Relaxed structures from a DFT study of these cases:
- tetrakis(dimethylamido)hafnium adsorbed on a full inhibitor layer of butylphosphonic acid (bound by BuPO3H2 → PC4H10O3* + ½ H2; 5.4 per nm²) on bare Cu(111)
- the reaction [C4H9O3P]H* + Hf(NMe2)4 → [C4H9O3P]Hf(NMe2)3* + HNMe2 (Hf(NMe2)4 = tetrakis(dimethylamido)hafnium) at a full inhibitor layer of butylphosphonic acid (bound by BuPO3H2 → PC4H10O3* + ½ H2; 5.4 per nm²) on bare Cu(111)
- the reaction Hf(NMe2)4 → C8H23HfN4* + H* (by C-H scission; Hf(NMe2)4 = tetrakis(dimethylamido)hafnium) at a full inhibitor layer of butylphosphonic acid (bound by BuPO3H2 → PC4H10O3* + ½ H2; 5.4 per nm²) on bare Cu(111)
- the reaction Hf(NMe2)4 → Hf(NMe2)3* + NMe2* (Hf(NMe2)4 = tetrakis(dimethylamido)hafnium) at a full inhibitor layer of butylphosphonic acid (bound by BuPO3H2 → PC4H10O3* + ½ H2; 5.4 per nm²) on bare Cu(111)
- tetrakis(dimethylamido)hafnium adsorbed on a full inhibitor layer of butylphosphonic acid (bound by BuPO3H2 → PC4H10O3* + ½ H2; 5.4 per nm²), less one molecule per cell, on bare Cu(111)
- the reaction [C4H9O3P]H* + Hf(NMe2)4 → [C4H9O3P]Hf(NMe2)3* + HNMe2 (Hf(NMe2)4 = tetrakis(dimethylamido)hafnium) at a full inhibitor layer of butylphosphonic acid (bound by BuPO3H2 → PC4H10O3* + ½ H2; 5.4 per nm²), less one molecule per cell, on bare Cu(111)
- the reaction Hf(NMe2)4 → C8H23HfN4* + H* (by C-H scission; Hf(NMe2)4 = tetrakis(dimethylamido)hafnium) at a full inhibitor layer of butylphosphonic acid (bound by BuPO3H2 → PC4H10O3* + ½ H2; 5.4 per nm²), less one molecule per cell, on bare Cu(111)
- the reaction Hf(NMe2)4 → Hf(NMe2)3* + NMe2* (Hf(NMe2)4 = tetrakis(dimethylamido)hafnium) at a full inhibitor layer of butylphosphonic acid (bound by BuPO3H2 → PC4H10O3* + ½ H2; 5.4 per nm²), less one molecule per cell, on bare Cu(111)

They can include metastable forms and reference structures, such as a clean host or a free molecule. Learned potentials proposed many of the starting structures, and made any amorphous part.

A slab (C36Cu108H94HfN4O21P7), relaxed in r2SCAN+rVV10 with the first 54 atoms held:
271
Lattice="13.0813 0 0 -6.5407 11.3288 0 0 0 35" pbc="T T F"
Cu 2.907 0 6
Cu 7.267 0 6
Cu 11.628 0 6
Cu 0.727 1.259 6
Cu 5.087 1.259 6
Cu 9.448 1.259 6
Cu -1.454 2.518 6
Cu 2.907 2.518 6
Cu 7.267 2.518 6
Cu 0.727 3.776 6
Cu 5.087 3.776 6
Cu 9.448 3.776 6
Cu -1.454 5.035 6
Cu 2.907 5.035 6
Cu 7.267 5.035 6
Cu -3.634 6.294 6
Cu 0.727 6.294 6
Cu 5.087 6.294 6
Cu -1.454 7.553 6
Cu 2.907 7.553 6
Cu 7.267 7.553 6
Cu -3.634 8.811 6
Cu 0.727 8.811 6
Cu 5.087 8.811 6
Cu -5.814 10.07 6
Cu -1.453 10.07 6
Cu 2.907 10.07 6
Cu 1.454 0 8.055
Cu 5.814 0 8.055
Cu 10.174 0 8.055
Cu -0.727 1.259 8.055
Cu 3.634 1.259 8.055
Cu 7.994 1.259 8.055
Cu 1.454 2.518 8.055
Cu 5.814 2.518 8.055
Cu 10.174 2.518 8.055
Cu -0.727 3.776 8.055
Cu 3.634 3.776 8.055
Cu 7.994 3.776 8.055
Cu -2.907 5.035 8.055
Cu 1.454 5.035 8.055
Cu 5.814 5.035 8.055
Cu -0.727 6.294 8.055
Cu 3.634 6.294 8.055
Cu 7.994 6.294 8.055
Cu -2.907 7.553 8.055
Cu 1.454 7.553 8.055
Cu 5.814 7.553 8.055
Cu -5.087 8.811 8.055
Cu -0.727 8.811 8.055
Cu 3.634 8.811 8.055
Cu -2.907 10.07 8.055
Cu 1.454 10.07 8.055
Cu 5.814 10.07 8.055
Cu 4.338 0.005 10.09
Cu 2.171 1.226 10.143
Cu 6.528 1.236 10.092
Cu 10.896 1.234 10.096
Cu -0.008 2.496 10.08
Cu 4.334 2.505 10.092
Cu 8.744 2.496 10.117
Cu 2.167 3.747 10.094
Cu -2.187 3.79 10.143
Cu 6.532 3.763 10.09
Cu -0.008 5.033 10.126
Cu 4.361 5.016 10.108
Cu 8.718 4.997 10.098
Cu -2.191 6.28 10.146
Cu 2.17 6.294 10.081
Cu 6.519 6.267 10.092
Cu -0.023 7.525 10.118
Cu 4.367 7.526 10.113
Cu 8.707 7.522 10.076
Cu -2.189 8.794 10.074
Cu 2.193 8.817 10.1
Cu 6.514 8.802 10.129
Cu -4.373 10.042 10.132
Cu -0.012 10.067 10.083
Cu 4.352 10.063 10.139
Cu 2.157 11.315 10.115
Cu 6.539 11.292 10.1
Cu -1.456 10.086 12.043
Cu 0.729 1.232 12.105
Cu 9.455 1.227 12.143
Cu 5.073 1.273 12.105
Cu 7.29 2.489 12.056
Cu 11.62 2.523 12.079
Cu 0.707 3.743 12.096
Cu 5.071 3.754 12.114
Cu 2.887 5.014 12.055
Cu 7.234 4.979 12.099
Cu 9.428 6.229 12.099
Cu 7.223 7.519 12.071
Cu 2.895 7.569 12.097
Cu -3.663 8.721 12.085
Cu 0.72 8.82 12.068
Cu 5.103 11.311 12.123
Cu 2.861 2.498 12.17
Cu 9.46 3.701 12.226
Cu -1.44 5.039 12.227
Cu 5.055 6.238 12.182
Cu 0.779 6.327 12.155
Cu -1.433 7.572 12.169
Cu 5.061 8.791 12.178
Cu 7.283 9.987 12.196
Cu 2.87 10.064 12.178
Cu -3.632 11.282 12.181
Cu 0.66 11.32 12.167
O 8.104 5.947 13.737
O -0.44 0.898 13.801
O -2.586 8.151 13.823
O 9.56 0.049 13.91
O 5.376 2.719 13.891
O -2.639 10.69 13.953
O 1.311 6.162 14.131
O 4.281 8.59 14.064
O 4.991 6.153 14.246
O 0.504 11.32 14.227
O 2.895 2.389 14.317
O 9.152 3.727 14.298
O -1.123 5.36 14.267
O 7.208 10.005 14.279
O 0.668 3.715 14.526
H 1.613 3.407 14.589
P -2.368 9.386 14.71
P 0.304 5.244 14.793
H -0.338 10.158 14.815
P 0.204 0.01 14.873
P 8.402 0.229 14.899
P 4.257 2.785 14.926
P 8.687 5.074 14.866
H 2.012 1.292 15.001
H 8.765 2.433 15.007
H 4.466 4.998 14.957
P 4.87 7.508 14.957
H 6.68 8.733 14.974
H -2.347 5.728 15.063
O -0.885 9.413 15.235
O 4.108 4.217 15.532
O 6.285 7.951 15.485
O 1.39 0.751 15.577
O 8.48 1.636 15.573
O -3.221 5.821 15.573
H 6.681 4.258 15.776
H 4.864 10.352 15.815
H -4.285 8.675 15.85
H 1.761 9.431 15.892
H 4.545 0.705 15.963
H 2.963 6.761 16.091
C 7.499 4.861 16.178
C -3.389 9.208 16.177
C 5.6 11.056 16.215
C 4.63 1.735 16.323
C 1.977 10.43 16.287
H 11.616 0.671 16.398
H 7.095 5.856 16.386
C 3.855 7.301 16.425
H -3.709 10.208 16.486
H 5.687 1.897 16.566
C 0.347 5.573 16.558
H 0.146 6.649 16.626
H 3.013 10.434 16.63
H 3.522 8.302 16.707
H -0.055 2.785 16.832
H 1.389 5.43 16.867
H -1.601 4.758 17.042
H -2.318 7.508 16.976
H 0.016 10.846 17.114
H 2.68 1.863 17.244
H 8.522 3.253 17.2
C -2.725 8.457 17.333
H 6.854 9.641 17.27
C 8.089 4.227 17.439
H 4.816 5.603 17.355
C 3.729 1.983 17.533
C -0.593 4.779 17.466
C 6.256 10.53 17.494
C 1.051 10.769 17.458
C 4.515 6.617 17.623
H -1.882 9.04 17.72
C -0.127 3.358 17.761
H 8.905 4.853 17.815
H 7.867 0.423 17.859
H 3.842 3.021 17.869
H 5.429 7.16 17.892
H -6.131 11.285 17.878
H 8.501 7.635 18.027
H 6.15 3.574 18.101
H 0.887 3.393 18.179
H 0.849 8.746 18.152
H 4.567 9.399 18.176
H 3.983 0.002 18.318
H 11.014 2.558 18.318
H -0.674 5.321 18.415
C -3.726 8.18 18.449
C 7.039 4.055 18.527
H 2.665 6.036 18.557
C 1.138 9.722 18.562
C 5.229 10.179 18.562
C 4.036 1.035 18.683
C -1.063 2.665 18.74
C 3.584 6.566 18.832
H -4.126 9.131 18.822
H 4.592 11.05 18.756
H 6.712 5.041 18.871
H 2.183 9.624 18.88
H 5.071 1.187 19.016
H -0.705 1.67 19.012
H 3.276 7.584 19.095
H -2.776 6.406 19.251
H 7.829 2.23 19.39
H 2.044 1.047 19.532
H -0.781 10.148 19.483
C -3.125 7.382 19.598
H -1.156 3.244 19.664
C 7.548 3.239 19.703
H 6.475 8.809 19.687
H 4.481 4.855 19.826
C 0.271 10.062 19.766
C 3.077 1.214 19.851
C 5.866 9.701 19.859
C 4.215 5.893 20.044
H -2.268 7.903 20.034
H 8.432 3.701 20.151
H 0.574 11.016 20.207
H 9.803 0.786 20.278
H 3.136 2.228 20.256
H 5.13 6.41 20.347
H 6.52 10.469 20.282
H -3.853 7.212 20.395
H 6.794 3.153 20.488
H 0.346 9.3 20.545
H 5.111 9.456 20.609
H 3.294 0.517 20.663
H 3.535 5.892 20.898
H 10.163 2.304 21.106
C 10.132 1.22 21.237
H 11.162 0.871 21.41
H 7.355 5.373 21.609
H 2.428 10.219 21.58
H 6.161 1.273 21.703
H 9.829 4.888 21.82
N 9.246 0.855 22.317
H 4.66 1.74 22.517
C 2.676 10.749 22.513
H 5.24 0.067 22.61
C 5.565 1.12 22.608
C 7.238 4.999 22.639
H 6.247 4.547 22.719
C 9.595 4.587 22.854
H 3.647 10.358 22.859
N 8.259 4.038 22.976
H 10.351 3.849 23.157
H 7.267 5.874 23.305
H 1.919 10.469 23.253
H 9.737 5.47 23.495
Hf 8.243 2.106 23.593
N 6.327 1.455 23.795
C 5.56 1.231 25.001
H 4.647 1.846 25.019
H 5.242 0.181 25.091
H 9.613 0.021 25.318
N 9.072 2.049 25.451
H 6.154 1.481 25.882
H 8.731 4.07 25.903
C 9.683 0.863 26.012
H 10.75 1.019 26.233
C 9.177 3.179 26.35
H 10.225 3.41 26.594
H 9.196 0.562 26.952
H 8.66 2.986 27.303

A slab (C36Cu108H94HfN4O21P7), relaxed in r2SCAN+rVV10 with the first 54 atoms held:
271
Lattice="13.0813 0 0 -6.5407 11.3288 0 0 0 35" pbc="T T F"
Cu 2.907 0 6
Cu 7.267 0 6
Cu 11.628 0 6
Cu 0.727 1.259 6
Cu 5.087 1.259 6
Cu 9.448 1.259 6
Cu -1.454 2.518 6
Cu 2.907 2.518 6
Cu 7.267 2.518 6
Cu 0.727 3.776 6
Cu 5.087 3.776 6
Cu 9.448 3.776 6
Cu -1.454 5.035 6
Cu 2.907 5.035 6
Cu 7.267 5.035 6
Cu -3.634 6.294 6
Cu 0.727 6.294 6
Cu 5.087 6.294 6
Cu -1.454 7.553 6
Cu 2.907 7.553 6
Cu 7.267 7.553 6
Cu -3.634 8.811 6
Cu 0.727 8.811 6
Cu 5.087 8.811 6
Cu -5.814 10.07 6
Cu -1.453 10.07 6
Cu 2.907 10.07 6
Cu 1.454 0 8.055
Cu 5.814 0 8.055
Cu 10.174 0 8.055
Cu -0.727 1.259 8.055
Cu 3.634 1.259 8.055
Cu 7.994 1.259 8.055
Cu 1.454 2.518 8.055
Cu 5.814 2.518 8.055
Cu 10.174 2.518 8.055
Cu -0.727 3.776 8.055
Cu 3.634 3.776 8.055
Cu 7.994 3.776 8.055
Cu -2.907 5.035 8.055
Cu 1.454 5.035 8.055
Cu 5.814 5.035 8.055
Cu -0.727 6.294 8.055
Cu 3.634 6.294 8.055
Cu 7.994 6.294 8.055
Cu -2.907 7.553 8.055
Cu 1.454 7.553 8.055
Cu 5.814 7.553 8.055
Cu -5.087 8.811 8.055
Cu -0.727 8.811 8.055
Cu 3.634 8.811 8.055
Cu -2.907 10.07 8.055
Cu 1.454 10.07 8.055
Cu 5.814 10.07 8.055
Cu 2.178 1.249 10.114
Cu 6.523 1.236 10.122
Cu 10.897 1.253 10.086
Cu -0.002 2.535 10.1
Cu 4.35 2.503 10.078
Cu 8.702 2.505 10.143
Cu 2.173 3.745 10.147
Cu 6.542 3.76 10.075
Cu 10.881 3.763 10.112
Cu 4.347 5.022 10.099
Cu 8.722 5.006 10.073
Cu -2.176 6.278 10.112
Cu 6.509 6.281 10.081
Cu 4.349 7.528 10.108
Cu 8.706 7.533 10.075
Cu -2.175 8.761 10.075
Cu 2.192 8.807 10.108
Cu 6.518 8.808 10.127
Cu -0.004 10.047 10.09
Cu -4.38 10.055 10.083
Cu 4.35 10.074 10.111
Cu -2.196 11.303 10.071
Cu 2.156 11.317 10.092
Cu 6.537 11.314 10.086
Cu 0.043 5.021 10.179
Cu 2.158 6.299 10.151
Cu -0.011 7.492 10.167
Cu 7.25 5.005 12.03
Cu -3.669 8.749 12.046
Cu -1.437 10.014 12.036
Cu 5.033 1.199 12.083
Cu 0.742 1.279 12.067
Cu 9.434 1.26 12.095
Cu -1.448 2.546 12.106
Cu 5.094 3.774 12.062
Cu -1.423 5.002 12.111
Cu 2.908 5.021 12.11
Cu -3.6 6.265 12.064
Cu 7.238 7.548 12.088
Cu 0.723 8.766 12.09
Cu 5.065 8.8 12.127
Cu 2.86 10.061 12.125
Cu -3.689 11.317 12.093
Cu 5.093 11.314 12.091
Cu 2.918 2.519 12.195
Cu 7.229 2.484 12.159
Cu 9.467 3.741 12.2
Cu 5.063 6.246 12.156
Cu -1.425 7.479 12.24
Cu 2.884 7.558 12.162
Cu 7.262 10.03 12.169
Cu 0.654 11.292 12.157
Cu 0.763 3.751 12.311
Cu 0.782 6.261 12.466
O -2.819 9.925 13.599
O 12.472 1 13.727
O 7.961 6.06 13.656
O 9.675 0.018 13.784
O 3.95 1.775 13.89
O 6.094 3.119 13.919
O 4.1 8.499 13.95
O 9.039 3.864 14.236
O 4.961 6.113 14.221
O -5.791 10.254 14.229
O 0.654 11.231 14.238
O -1.87 7.697 14.318
H -1.286 4.886 14.388
O 1.27 6.042 14.458
O 1.31 3.532 14.578
P 4.885 2.642 14.734
H 6.596 8.901 14.743
P 8.574 0.213 14.828
P 0.233 0.257 14.781
P 8.553 5.204 14.785
P 4.835 7.501 14.843
P -2.292 9.09 14.781
H 8.768 2.477 14.855
H 4.394 4.77 14.884
H -2.781 6.603 14.911
H -0.439 10.345 14.9
H 1.345 2.224 14.987
O 6.274 8.058 15.188
O 1.37 1.181 15.283
O 4.168 3.905 15.346
P 0.881 4.831 15.31
O 8.648 1.652 15.43
H -1.208 2.612 15.397
C -0.906 4.744 15.412
O -3.391 6.021 15.471
H -4.383 8.376 15.53
O -1.121 9.86 15.47
H 6.109 0.98 15.816
H 6.53 4.535 15.813
C -1.49 3.473 16.007
H 10.506 3.535 15.954
H -1.231 5.608 15.99
C -3.595 8.971 16
H 1.798 9.562 16.081
H -4.001 9.981 16.1
H 5.391 10.172 16.066
H 11.46 0.527 16.231
C 5.397 1.718 16.181
C 7.447 5.004 16.163
C 5.778 11.181 16.222
H 3.161 6.691 16.312
H 3.382 10.286 16.277
C 2.317 10.506 16.264
H 3.791 0.303 16.368
C 4.02 7.359 16.434
H 7.198 6.026 16.455
H -0.744 7.494 16.601
H 1.003 7.451 16.556
H 3.624 8.348 16.671
H 5.965 2.414 16.808
O 1.369 4.942 16.79
C 4.313 1.018 17.002
H 8.215 3.193 17.041
H -2.763 7.412 17.247
C 0.153 7.729 17.179
H 3.553 1.73 17.323
C 8.063 4.235 17.333
H 0.149 8.813 17.32
C -3.22 8.397 17.362
H -5.511 10.873 17.394
H 7.381 0.101 17.531
H -0.061 2.935 17.519
C -1.092 3.296 17.461
H 5.151 5.839 17.46
H 5.912 7.413 17.451
C 6.555 11.256 17.536
H 9.051 4.646 17.569
C 4.949 6.907 17.556
C 1.89 11.145 17.585
H 8.98 0.75 17.723
H 0.137 0.973 17.813
H 10.974 1.424 17.835
H 2.049 3.18 17.779
H 7.953 7.549 17.82
H -2.472 9.043 17.821
H -1.015 10.784 17.766
H 4.009 4.066 17.89
H -1.112 4.301 17.899
C 4.98 0.305 18.183
C 11.074 2.408 18.283
H 10.074 2.834 18.339
H 6.138 4.151 18.256
C -4.444 8.279 18.264
H -4.981 9.228 18.25
H 5.852 9.426 18.376
N 0.183 7.041 18.453
H 5.741 0.969 18.608
C 7.174 4.301 18.569
C 5.858 10.486 18.647
H 1.566 9.309 18.664
H 4.812 10.798 18.678
N 2.257 3.352 18.763
C 3.708 3.627 18.841
H 3.167 9.952 18.819
C 2.116 10.243 18.789
C 4.383 7.22 18.926
H 4.287 2.717 19.007
Hf 0.905 5.247 19.016
H 7.219 5.311 18.983
H 4.134 8.282 18.966
H -3.381 10.708 18.954
H 2.045 1.263 19.085
H -2.214 5.444 19.15
H 3.444 6.687 19.074
H 7.486 2.264 19.225
H -1.638 7.8 19.215
H 11.447 2.283 19.303
C -2.447 11.14 19.32
C -0.583 7.742 19.473
C 1.788 2.207 19.558
C 7.511 3.275 19.639
H 3.918 4.332 19.641
H -0.217 8.77 19.611
H 0.706 2.265 19.669
C -4.141 7.893 19.705
H -3.765 6.873 19.774
H 6.332 7.309 19.836
H -1.931 10.365 19.891
H 3.844 0.607 20.02
H -5.549 10.454 20.045
C 6.459 10.662 20.035
H 8.507 3.432 20.056
C -2 4.996 20.123
C 5.348 6.895 20.056
H -3.394 8.555 20.148
C 1.747 10.908 20.107
H 0.69 11.189 20.13
N -0.626 4.569 20.229
H 5.474 5.82 20.193
H 8.873 0.49 20.261
H 10.388 4.157 20.269
H 1.769 7.932 20.341
H 8.051 7.958 20.332
H 12.854 0.352 20.401
H -0.509 7.237 20.439
H 6.798 3.316 20.468
H 2.236 2.228 20.551
N 2.041 5.864 20.636
H 5.986 9.986 20.751
H -2.247 5.746 20.891
H 5.021 7.313 21.009
H 1.933 10.246 20.956
C 2.051 7.234 21.123
H 2.666 3.98 21.38
C -0.431 3.985 21.538
H 3.05 7.52 21.477
H -1.142 3.16 21.707
H 0.571 3.579 21.663
C 2.655 5.034 21.653
H 3.697 5.333 21.84
H 1.366 7.368 21.975
H -0.594 4.716 22.347
H 2.125 5.113 22.615

A slab (C34Cu108H87HfN3O21P7), relaxed in r2SCAN+rVV10 with the first 54 atoms held:
261
Lattice="13.0813 0 0 -6.5407 11.3288 0 0 0 35" pbc="T T F"
Cu 2.907 0 6
Cu 7.267 0 6
Cu 11.628 0 6
Cu 0.727 1.259 6
Cu 5.087 1.259 6
Cu 9.448 1.259 6
Cu -1.454 2.518 6
Cu 2.907 2.518 6
Cu 7.267 2.518 6
Cu 0.727 3.776 6
Cu 5.087 3.776 6
Cu 9.448 3.776 6
Cu -1.454 5.035 6
Cu 2.907 5.035 6
Cu 7.267 5.035 6
Cu -3.634 6.294 6
Cu 0.727 6.294 6
Cu 5.087 6.294 6
Cu -1.454 7.553 6
Cu 2.907 7.553 6
Cu 7.267 7.553 6
Cu -3.634 8.811 6
Cu 0.727 8.811 6
Cu 5.087 8.811 6
Cu -5.814 10.07 6
Cu -1.453 10.07 6
Cu 2.907 10.07 6
Cu 1.454 0 8.055
Cu 5.814 0 8.055
Cu 10.174 0 8.055
Cu -0.727 1.259 8.055
Cu 3.634 1.259 8.055
Cu 7.994 1.259 8.055
Cu 1.454 2.518 8.055
Cu 5.814 2.518 8.055
Cu 10.174 2.518 8.055
Cu -0.727 3.776 8.055
Cu 3.634 3.776 8.055
Cu 7.994 3.776 8.055
Cu -2.907 5.035 8.055
Cu 1.454 5.035 8.055
Cu 5.814 5.035 8.055
Cu -0.727 6.294 8.055
Cu 3.634 6.294 8.055
Cu 7.994 6.294 8.055
Cu -2.907 7.553 8.055
Cu 1.454 7.553 8.055
Cu 5.814 7.553 8.055
Cu -5.087 8.811 8.055
Cu -0.727 8.811 8.055
Cu 3.634 8.811 8.055
Cu -2.907 10.07 8.055
Cu 1.454 10.07 8.055
Cu 5.814 10.07 8.055
Cu 2.18 1.249 10.106
Cu 6.529 1.238 10.124
Cu 10.889 1.248 10.087
Cu -0.003 2.528 10.09
Cu 4.357 2.509 10.07
Cu 2.179 3.75 10.127
Cu 6.552 3.766 10.072
Cu 10.879 3.765 10.102
Cu 4.354 5.036 10.098
Cu 8.724 5.013 10.076
Cu -2.176 6.289 10.108
Cu 2.16 6.298 10.122
Cu 6.513 6.289 10.088
Cu 4.355 7.537 10.113
Cu 8.709 7.545 10.081
Cu -2.171 8.771 10.089
Cu 2.186 8.818 10.106
Cu 6.514 8.809 10.138
Cu -4.377 10.055 10.092
Cu -0.009 10.056 10.104
Cu 4.345 10.069 10.122
Cu -2.192 11.304 10.076
Cu 2.156 11.318 10.113
Cu 6.534 11.307 10.079
Cu 8.708 2.502 10.152
Cu 0.04 5.02 10.158
Cu -0.01 7.501 10.167
Cu 0.743 1.252 12.049
Cu 5.099 3.802 12.043
Cu 7.252 5.019 12.035
Cu 5.041 1.209 12.078
Cu 9.437 1.252 12.132
Cu -1.463 2.542 12.085
Cu -1.429 5.01 12.088
Cu 2.913 5.038 12.092
Cu -3.593 6.284 12.062
Cu 2.878 7.567 12.121
Cu 7.252 7.557 12.102
Cu -3.641 8.774 12.078
Cu 0.727 8.781 12.099
Cu -1.443 10.025 12.072
Cu -3.675 11.307 12.096
Cu 5.084 11.307 12.084
Cu 2.919 2.525 12.156
Cu 7.233 2.493 12.155
Cu 0.749 3.734 12.236
Cu 9.465 3.753 12.195
Cu 5.059 6.277 12.186
Cu 5.059 8.806 12.161
Cu 7.28 10.021 12.175
Cu 2.863 10.066 12.168
Cu 0.66 11.299 12.184
Cu -1.424 7.492 12.256
Cu 0.779 6.271 12.371
O 12.49 0.95 13.696
O 7.961 6.115 13.653
O -2.671 9.982 13.735
O 3.934 1.839 13.826
O 9.646 0.12 13.898
O 6.091 3.167 13.881
O 4.29 8.651 14.044
O 9.046 3.926 14.213
O -5.767 10.206 14.249
O 1.226 3.441 14.279
H -1.287 4.966 14.329
O 5 6.212 14.258
O -1.817 7.686 14.345
O 0.618 11.278 14.267
O 1.381 5.97 14.372
P 4.855 2.723 14.676
P 0.215 0.2 14.769
H 4.432 4.881 14.825
P 8.568 5.265 14.779
P 8.507 0.328 14.895
H 1.347 2.089 14.876
H 8.693 2.59 14.851
H -2.741 6.658 14.904
P 4.936 7.587 14.923
H 6.73 8.884 14.86
P -2.158 9.084 14.871
H -0.313 10.312 14.991
P 0.923 4.714 15.095
O 4.112 4 15.207
O 1.348 1.138 15.281
H -1.268 2.66 15.315
C -0.852 4.775 15.322
O 6.391 8.055 15.325
O 8.506 1.79 15.445
O -3.364 6.063 15.455
O -0.919 9.734 15.57
H -4.25 8.444 15.693
H 5.884 0.967 15.828
H 6.628 4.431 15.849
C -1.492 3.537 15.929
H 10.511 3.66 15.891
H -1.075 5.662 15.922
H 5.145 10.289 15.948
C 5.265 1.802 16.147
C -3.41 8.977 16.145
H 2.063 9.664 16.15
H 3.469 0.637 16.246
C 7.48 5.027 16.169
C 5.726 11.182 16.189
H 11.562 0.681 16.272
H 3.195 6.819 16.344
H -3.752 10.001 16.32
H 7.11 6.025 16.414
C 2.203 10.718 16.406
C 4.057 7.479 16.49
O 1.483 4.607 16.557
H 3.664 8.484 16.664
H 3.25 10.847 16.682
H 5.888 2.443 16.78
H 0.595 7.126 16.764
C 4.04 1.293 16.904
H 3.365 2.12 17.141
H 8.512 3.384 17.107
H -2.426 7.393 17.264
H -5.745 10.291 17.3
H -0.11 2.841 17.436
C -1.108 3.312 17.382
C 8.193 4.395 17.368
H 7.607 0.872 17.513
C -3.001 8.303 17.458
H 0.344 10.606 17.478
C 6.532 11.012 17.474
H 10.545 1.693 17.579
H 9.096 4.969 17.605
H 5.196 6.02 17.598
C 1.293 11.133 17.573
H 0.484 0.631 17.716
C 4.912 7.069 17.689
H 8.233 7.255 17.72
C 0.639 7.599 17.747
H 5.844 7.642 17.671
H 3.933 4.039 17.848
H -0.238 8.25 17.847
H 1.526 8.244 17.762
H -1.08 4.313 17.852
H -1.621 10.945 17.897
H -2.351 8.973 18.029
C 4.443 0.559 18.177
C 10.98 2.487 18.187
H 6.366 3.814 18.279
C -4.225 7.948 18.293
H -4.832 8.846 18.438
H 5.325 9.539 18.448
H 10.156 3.111 18.522
C 7.276 4.339 18.576
Hf 1.094 4.669 18.589
H -4.025 11.012 18.623
H 5.214 1.133 18.702
C 5.685 10.549 18.651
H 4.796 11.177 18.72
H 6.971 5.357 18.837
N 0.69 6.627 18.827
C 4.031 3.972 18.936
C 1.903 10.849 18.943
C 4.206 7.31 19.022
H 3.741 8.302 18.995
H 2.326 9.84 18.957
H 9.284 0.202 19.111
C 3.275 0.294 19.111
H 11.443 2.044 19.067
H 3.383 6.601 19.147
H 4.45 2.988 19.185
H 4.762 4.719 19.255
H 2.796 1.232 19.412
H -3.343 6.399 19.515
H 8.177 2.634 19.572
N 2.771 4.193 19.608
C -3.875 7.343 19.642
C 7.863 3.656 19.8
H 0.046 10.318 19.924
H -1.483 5.597 19.992
H 7.271 9.894 19.996
C 6.427 10.588 19.98
H -2.95 11.1 20.018
H 7.039 0.68 20.125
C 0.692 7.289 20.117
H 5.969 7.962 20.101
C 0.893 10.991 20.073
H 0.286 0.256 20.169
N -0.075 4.057 20.19
H 8.735 4.195 20.178
H 8.314 7.141 20.239
C 5.149 7.251 20.218
H -3.23 8.012 20.219
H 1.542 7.979 20.214
H 5.595 6.262 20.341
H -0.226 7.881 20.254
H -2.17 4.049 20.527
H 7.13 3.605 20.609
C -1.296 4.714 20.602
H 1.046 2.352 20.705
H 5.769 10.326 20.81
H 0.749 6.56 20.926
H -0.703 2.179 20.956
C 0.142 2.884 21.008
C 2.987 4.261 21.041
H 1.341 10.758 21.041
H 4.627 7.492 21.147
H 3.737 5.025 21.286
H 3.364 3.302 21.429
H 2.065 4.504 21.564
H -1.242 5.04 21.654
H 0.252 3.149 22.073
